Computed properties of CsBiSeTe (Pmm2)

This crystal was built from CsScSeTe (Pmm2; itself a randomly generated crystal) by replacing Sc by Bi.

How was it computed?
VASP relaxed the cell in PBE, with PBE PAW potentials (Se, Te, Cs_sv, Bi_d), a 450 eV cutoff, Gaussian smearing of 0.1 eV. That geometry also served for the hybrid HSEsol (VASP) and r2SCAN (GPAW). A copy was also relaxed with the machine-learned potential SevenNet-l3i5.

Computing times, on virtual CPUs of a shared server
Method | k-points | One run
PBE (VASP) | 9×8×5 | not given
r2SCAN (GPAW) | 9×8×5 | 7 min on 2 CPUs
HSEsol (VASP) | 5×5×3 | not given
SevenNet-l3i5 | n/a | under 1 s on 1 CPU
One run is the wall time to compute the 4-atom cell from scratch, at fixed geometry with those k-points, plus any analysis of its bands, orbitals and charges, which differs between methods.

A machine-learned potential finds that this structure, once disturbed, distorts and gains at least 136 meV per atom. The HSEsol k-mesh misses a band edge, which was reached by a step of 0.11 eV along the PBE bands. Spin-orbit coupling is left out of the properties listed below, though the crystal holds Bi and Te.

Where are the atoms?
The crystal is orthorhombic (Pmm2). Its primitive cell in POSCAR format:
CsBiSeTe
1.0
4.8678 0 0
0 4.8246 0
0 0 8.8056
Bi Se Te Cs
1 1 1 1
Direct
0 0 0.9886
0.5 0 0.8163
0 0.5 0.1992
0.5 0.5 0.5258

Cs has 2 Se at 3.52 and 2 Te at 3.77 Å; Bi has 2 Se at 2.87 and 2 Te at 3.04 Å.

What does the calculation predict?
Property | Method and value
Band gap (eV) | PBE gives 0.13, HSEsol gives 0.39, r2SCAN gives 0.23
Formation energy (eV/atom) | PBE gives −0.512, SevenNet-l3i5 gives −0.591
Volume per atom (Å³) | PBE gives 51.70, SevenNet-l3i5 gives 53.25

What is known of its stability?
At 0 K, SevenNet-l3i5 finds a vibration that is very soft or unstable.